Relaxed structures from a DFT study of these cases:
- C in place of one Al atom in the top plane of the Al/Ru-terminated RuAl(110) surface
- C in place of one Al atom 2.1 Å below the Al/Ru-terminated RuAl(110) surface
- C in place of one Al atom 4.2 Å below the Al/Ru-terminated RuAl(110) surface

They can include metastable forms, forms that only their symmetry keeps from distorting, and reference structures, such as a clean host or a free molecule. Many lattices were held, and may come from another functional. Learned potentials proposed many of the starting structures, and made any amorphous part.

A slab (35 Al, 1 C and 36 Ru atoms), relaxed in rev-vdW-DF2 with the first 24 atoms held:
72
Lattice="8.9748 0 0 -2.9916 8.4615 0 0 0 24.1" pbc="T T F"
Ru 4.487 0 5.5
Al 1.994 0.705 5.5
Ru -0.499 1.41 5.5
Al 5.983 2.115 5.5
Ru 3.49 2.821 5.5
Al 0.997 3.526 5.5
Ru -1.496 4.231 5.5
Al 4.986 4.936 5.5
Ru 2.493 5.641 5.5
Al 0 6.346 5.5
Ru -2.493 7.051 5.5
Al 3.989 7.756 5.5
Al 0 0 7.615
Ru 6.482 0.705 7.615
Al 3.989 1.41 7.615
Ru 1.496 2.115 7.615
Al -0.997 2.821 7.615
Ru 5.485 3.526 7.615
Al 2.992 4.231 7.615
Ru 0.499 4.936 7.615
Al -1.994 5.641 7.615
Ru 4.487 6.346 7.615
Al 1.994 7.051 7.615
Ru -0.499 7.756 7.615
Ru 4.487 0.001 9.729
Al 1.992 0.709 9.711
Ru 8.473 1.408 9.722
Al 5.979 2.125 9.706
Ru 3.486 2.821 9.728
Al 0.997 3.518 9.708
Ru -1.491 4.233 9.722
Al 4.99 4.928 9.706
Ru 2.493 5.638 9.726
Al 0.001 6.349 9.713
Ru -2.493 7.052 9.724
Al 3.988 7.754 9.713
Al 0.01 0.009 11.836
Ru 6.467 0.722 11.812
Ru 1.499 2.118 11.841
Al -0.99 2.816 11.839
Ru 5.488 3.529 11.84
Ru 0.52 4.925 11.821
Al -1.984 5.644 11.83
Ru 4.492 6.323 11.818
Al 1.998 7.05 11.842
Ru -0.487 7.776 11.831
Al 3.992 1.411 11.856
Al 2.994 4.235 11.86
Al -0.04 6.323 13.846
Al 4.11 7.8 13.776
Al 5.969 2.118 13.936
Ru 3.479 2.815 13.944
Ru 7.475 4.225 13.932
Al 4.972 4.92 13.947
Al 1.982 0.704 13.954
Ru -0.5 1.429 13.974
Al 0.995 3.529 13.952
Ru 2.458 5.703 14.047
Ru -2.487 7.037 13.952
Ru 1.504 8.393 14.052
C 2.744 7.342 15.344
Ru 6.452 0.625 15.977
Ru 5.473 3.498 16.045
Ru 0.457 5.07 15.99
Al 6.891 5.595 16.037
Ru 4.365 6.379 15.997
Ru -0.456 7.613 15.992
Al 3.937 1.429 16.078
Ru 1.485 2.113 16.063
Al -0.979 2.891 16.068
Al 2.973 4.169 16.087
Al -2.93 8.429 16.073

A slab (35 Al, 1 C and 36 Ru atoms), relaxed in rev-vdW-DF2 with the first 24 atoms held:
72
Lattice="8.9748 0 0 -2.9916 8.4615 0 0 0 24.1" pbc="T T F"
Ru 4.487 0 5.5
Al 1.994 0.705 5.5
Ru -0.499 1.41 5.5
Al 5.983 2.115 5.5
Ru 3.49 2.821 5.5
Al 0.997 3.526 5.5
Ru -1.496 4.231 5.5
Al 4.986 4.936 5.5
Ru 2.493 5.641 5.5
Al 0 6.346 5.5
Ru -2.493 7.051 5.5
Al 3.989 7.756 5.5
Al 0 0 7.615
Ru 6.482 0.705 7.615
Al 3.989 1.41 7.615
Ru 1.496 2.115 7.615
Al -0.997 2.821 7.615
Ru 5.485 3.526 7.615
Al 2.992 4.231 7.615
Ru 0.499 4.936 7.615
Al -1.994 5.641 7.615
Ru 4.487 6.346 7.615
Al 1.994 7.051 7.615
Ru -0.499 7.756 7.615
Ru 4.487 0.002 9.719
Al 1.993 0.698 9.708
Ru 8.473 1.41 9.716
Al 5.99 2.097 9.711
Ru 3.493 2.818 9.719
Al 0.997 3.528 9.714
Ru 7.475 4.231 9.718
Al 4.976 4.958 9.704
Ru 2.502 5.645 9.736
Al 0 6.344 9.715
Ru 6.47 7.046 9.732
Al 3.988 7.754 9.715
Al 0.016 0.022 11.816
Ru 6.49 0.695 11.829
Al 3.995 1.398 11.833
Ru 1.497 2.101 11.831
Al -0.99 2.821 11.82
Ru 5.475 3.546 11.766
Al 2.988 4.222 11.837
Ru 0.512 4.936 11.841
Al -1.985 5.639 11.829
Al 1.964 7.068 11.825
Ru -0.502 7.756 11.852
Ru 4.463 6.41 11.971
Al 5.966 2.218 13.809
Al 1.985 0.681 13.944
Ru 3.463 2.771 13.939
Al 1.004 3.481 13.908
Ru -1.445 4.23 13.928
Ru 2.551 5.675 13.936
Al 0.023 6.347 13.927
Ru 6.417 7.04 13.934
Ru 4.598 0.015 14.011
Ru 8.393 1.351 13.957
Al 5.068 4.696 13.966
C 4.366 6.693 13.95
Ru 6.484 0.512 15.574
Ru 4.454 6.466 15.877
Ru 1.503 2.139 16.027
Al 7.963 2.758 16.043
Ru 0.492 4.85 15.992
Ru -0.504 7.705 15.998
Al 0.109 0.026 16.093
Al 3.953 1.376 16.108
Ru 5.514 3.411 16.067
Al 3.035 4.234 16.065
Al 6.961 5.595 16.073
Al 1.891 6.92 16.139

A slab (35 Al, 1 C and 36 Ru atoms), relaxed in rev-vdW-DF2 with the first 24 atoms held:
72
Lattice="8.9748 0 0 -2.9916 8.4615 0 0 0 24.1" pbc="T T F"
Ru 4.487 0 5.5
Al 1.994 0.705 5.5
Ru -0.499 1.41 5.5
Al 5.983 2.115 5.5
Ru 3.49 2.821 5.5
Al 0.997 3.526 5.5
Ru -1.496 4.231 5.5
Al 4.986 4.936 5.5
Ru 2.493 5.641 5.5
Al 0 6.346 5.5
Ru -2.493 7.051 5.5
Al 3.989 7.756 5.5
Al 0 0 7.615
Ru 6.482 0.705 7.615
Al 3.989 1.41 7.615
Ru 1.496 2.115 7.615
Al -0.997 2.821 7.615
Ru 5.485 3.526 7.615
Al 2.992 4.231 7.615
Ru 0.499 4.936 7.615
Al -1.994 5.641 7.615
Ru 4.487 6.346 7.615
Al 1.994 7.051 7.615
Ru -0.499 7.756 7.615
Ru 4.485 0.004 9.717
Al 1.993 0.704 9.714
Ru 8.473 1.412 9.716
Al 5.988 2.097 9.731
Ru 3.491 2.822 9.724
Al 0.994 3.528 9.715
Ru 7.473 4.23 9.716
Al 4.978 4.954 9.732
Ru 2.494 5.637 9.715
Al 0 6.344 9.713
Ru 6.482 7.046 9.716
Al 3.989 7.756 9.696
Al 0.041 0.009 11.805
Al 4.013 1.404 11.832
Ru 1.506 2.122 11.828
Al -0.992 2.825 11.817
Ru 5.486 3.525 11.814
Al 3.006 4.254 11.834
Ru 0.508 4.943 11.849
Al -1.989 5.643 11.824
Al 1.984 7.044 11.796
Ru -0.482 7.755 11.846
Ru 6.528 0.654 11.867
Ru 4.488 6.414 11.867
Al 1.988 0.689 13.929
Ru 8.437 1.362 13.886
Al 5.958 2.143 13.915
Ru 3.461 2.809 13.916
Al 0.972 3.506 13.92
Ru 7.474 4.227 13.915
Al 4.984 4.894 13.912
Ru 2.507 5.725 13.949
Ru 6.42 7.058 13.902
Ru 1.57 8.406 13.942
Al -0.043 6.349 13.968
C 3.159 7.456 14.794
Ru 6.433 0.602 15.921
Ru 4.411 6.393 15.91
Al 8.955 0.015 16.044
Ru 1.469 2.115 15.998
Al 7.925 2.764 16.012
Ru 5.47 3.524 16.02
Al 2.976 4.218 16.046
Ru 0.453 4.849 16.027
Al 6.962 5.642 16.034
Ru -0.561 7.781 16.036
Al 3.962 1.414 16.05
Al 1.775 6.946 16.38

A slab (35 Al, 1 C and 36 Ru atoms), relaxed in rev-vdW-DF2 with the first 24 atoms held:
72
Lattice="8.9748 0 0 -2.9916 8.4615 0 0 0 24.1" pbc="T T F"
Ru 4.487 0 5.5
Al 1.994 0.705 5.5
Ru -0.499 1.41 5.5
Al 5.983 2.115 5.5
Ru 3.49 2.821 5.5
Al 0.997 3.526 5.5
Ru -1.496 4.231 5.5
Al 4.986 4.936 5.5
Ru 2.493 5.641 5.5
Al 0 6.346 5.5
Ru -2.493 7.051 5.5
Al 3.989 7.756 5.5
Al 0 0 7.615
Ru 6.482 0.705 7.615
Al 3.989 1.41 7.615
Ru 1.496 2.115 7.615
Al -0.997 2.821 7.615
Ru 5.485 3.526 7.615
Al 2.992 4.231 7.615
Ru 0.499 4.936 7.615
Al -1.994 5.641 7.615
Ru 4.487 6.346 7.615
Al 1.994 7.051 7.615
Ru -0.499 7.756 7.615
Ru 4.506 0 9.742
Al 2.011 0.702 9.704
Ru 8.469 1.426 9.699
Al 5.979 2.121 9.701
Ru 3.487 2.822 9.734
Al 1.002 3.539 9.715
Ru -1.494 4.231 9.722
Al 4.984 4.938 9.715
Ru 2.507 5.646 9.742
Al 0.011 6.344 9.713
Ru 6.484 7.034 9.708
Al 3.996 7.754 9.7
Al 0.135 0.043 11.701
Ru 1.499 2.128 11.828
Al 7.969 2.823 11.835
Ru 5.469 3.525 11.82
Al -1.99 5.628 11.827
Ru -0.471 7.745 11.844
Ru 6.49 0.676 11.851
Al 3.984 1.401 11.862
Al 2.986 4.245 11.864
Ru 0.494 4.927 11.853
Ru 4.48 6.401 11.911
Al 1.977 7.023 11.866
C 4.644 8.051 13.12
Al 1.988 0.711 13.928
Ru 8.4 1.31 13.947
Al 5.936 2.137 13.911
Al 0.925 3.441 13.936
Al 4.97 4.866 13.943
Al -0.037 6.347 13.941
Ru 6.428 7.059 13.945
Ru 3.448 2.815 13.964
Ru 7.44 4.222 13.951
Ru 1.528 8.443 13.981
Ru 2.417 5.584 14.069
Ru 3.981 7.311 14.773
Ru 5.419 3.448 16.03
Ru 0.479 4.917 16.023
Ru -0.686 7.713 16.015
Ru 6.294 0.841 16.089
Al 3.787 1.362 16.093
Ru 1.37 2.067 16.051
Al 7.943 2.844 16.083
Al 2.903 4.109 16.119
Al 6.926 5.574 16.067
Al 8.878 0.015 16.185
Al 1.752 7.113 16.185

A slab (35 Al, 1 C and 36 Ru atoms), relaxed in rev-vdW-DF2 with the first 24 atoms held:
72
Lattice="8.9748 0 0 -2.9916 8.4615 0 0 0 24.1" pbc="T T F"
Ru 4.487 0 5.5
Al 1.994 0.705 5.5
Ru -0.499 1.41 5.5
Al 5.983 2.115 5.5
Ru 3.49 2.821 5.5
Al 0.997 3.526 5.5
Ru -1.496 4.231 5.5
Al 4.986 4.936 5.5
Ru 2.493 5.641 5.5
Al 0 6.346 5.5
Ru -2.493 7.051 5.5
Al 3.989 7.756 5.5
Al 0 0 7.615
Ru 6.482 0.705 7.615
Al 3.989 1.41 7.615
Ru 1.496 2.115 7.615
Al -0.997 2.821 7.615
Ru 5.485 3.526 7.615
Al 2.992 4.231 7.615
Ru 0.499 4.936 7.615
Al -1.994 5.641 7.615
Ru 4.487 6.346 7.615
Al 1.994 7.051 7.615
Ru -0.499 7.756 7.615
Al 1.995 0.708 9.707
Ru -0.487 1.413 9.734
Al 5.987 2.113 9.705
Al 0.968 3.535 9.686
Ru 7.466 4.228 9.731
Al 5.001 4.957 9.687
Al -0.008 6.342 9.701
Ru -2.492 7.055 9.722
Al 3.993 7.766 9.702
Ru 1.499 8.448 9.683
Ru 3.472 2.869 9.815
Ru 2.498 5.635 9.758
Ru 6.518 0.707 11.819
Al 4.069 1.181 11.821
Ru 1.581 2.207 11.825
Al -0.995 2.836 11.823
C 3.366 3.163 11.827
Ru 5.361 3.538 11.825
Ru 0.539 4.95 11.821
Al 6.972 5.626 11.824
Ru 4.444 6.329 11.822
Al 1.99 7.065 11.818
Ru -0.525 7.729 11.819
Al -2.988 8.454 11.826
Ru 3.473 2.871 13.82
Ru 2.498 5.642 13.849
Al 1.999 0.7 13.921
Ru -0.472 1.421 13.905
Al 5.996 2.096 13.923
Al 0.964 3.555 13.941
Ru 7.45 4.222 13.901
Al 4.992 4.973 13.942
Al -0.007 6.336 13.929
Ru -2.489 7.056 13.916
Al 3.996 7.773 13.93
Ru 1.497 8.447 13.959
Al 0.017 0.019 16.029
Ru 6.484 0.693 16.03
Al 3.99 1.402 16.043
Ru 1.537 2.142 15.989
Al 7.972 2.817 16.021
Ru 5.448 3.513 15.983
Al 2.987 4.269 16.006
Ru 0.487 4.936 16.029
Al 6.974 5.629 16.031
Ru 4.497 6.364 16.023
Al 2.007 7.011 16.02
Ru -0.496 7.742 16.015

A slab (35 Al, 1 C and 36 Ru atoms), relaxed in rev-vdW-DF2 with the first 24 atoms held:
72
Lattice="8.9748 0 0 -2.9916 8.4615 0 0 0 24.1" pbc="T T F"
Ru 4.487 0 5.5
Al 1.994 0.705 5.5
Ru -0.499 1.41 5.5
Al 5.983 2.115 5.5
Ru 3.49 2.821 5.5
Al 0.997 3.526 5.5
Ru -1.496 4.231 5.5
Al 4.986 4.936 5.5
Ru 2.493 5.641 5.5
Al 0 6.346 5.5
Ru -2.493 7.051 5.5
Al 3.989 7.756 5.5
Al 0 0 7.615
Ru 6.482 0.705 7.615
Al 3.989 1.41 7.615
Ru 1.496 2.115 7.615
Al -0.997 2.821 7.615
Ru 5.485 3.526 7.615
Al 2.992 4.231 7.615
Ru 0.499 4.936 7.615
Al -1.994 5.641 7.615
Ru 4.487 6.346 7.615
Al 1.994 7.051 7.615
Ru -0.499 7.756 7.615
Ru 4.49 0.002 9.703
Al 1.988 0.696 9.702
Ru 8.467 1.401 9.72
Al 5.965 2.121 9.716
Ru 3.451 2.849 9.74
Al 0.962 3.516 9.68
Ru 7.462 4.228 9.735
Al 4.99 4.939 9.68
Ru 2.482 5.596 9.739
Al -0.011 6.348 9.705
Ru 6.466 7.05 9.739
Al 3.976 7.738 9.715
Al 0.039 0.032 11.828
Ru 6.512 0.71 11.827
Al 4.016 1.388 11.808
Ru 1.537 2.182 11.791
Al -0.99 2.823 11.825
Ru 0.572 4.908 11.797
Al -1.933 5.65 11.831
Al 1.997 7.085 11.806
Ru -0.48 7.769 11.817
Ru 5.405 3.585 11.851
Ru 4.466 6.256 11.853
C 3.785 4.519 12.628
Ru 3.514 2.914 13.835
Ru 2.563 5.587 13.834
Ru 4.523 0.015 13.922
Al 2.035 0.747 13.897
Ru -0.469 1.418 13.928
Al 6.017 2.132 13.928
Al 1.013 3.517 13.921
Ru -1.435 4.239 13.922
Al 0.043 6.355 13.891
Ru -2.436 7.095 13.924
Al 4.024 7.763 13.934
Al 5.177 5.014 14.143
Ru 6.552 0.74 16.008
Al 4.051 1.425 16.028
Ru 1.598 2.152 15.999
Ru 0.59 4.98 15.981
Al 2.054 7.088 16.027
Ru -0.447 7.774 15.994
Al 0.076 0.042 16.057
Al -0.905 2.854 16.052
Ru 5.564 3.504 16.068
Al 3.079 4.267 16.066
Al -1.928 5.662 16.081
Ru 4.53 6.417 16.078
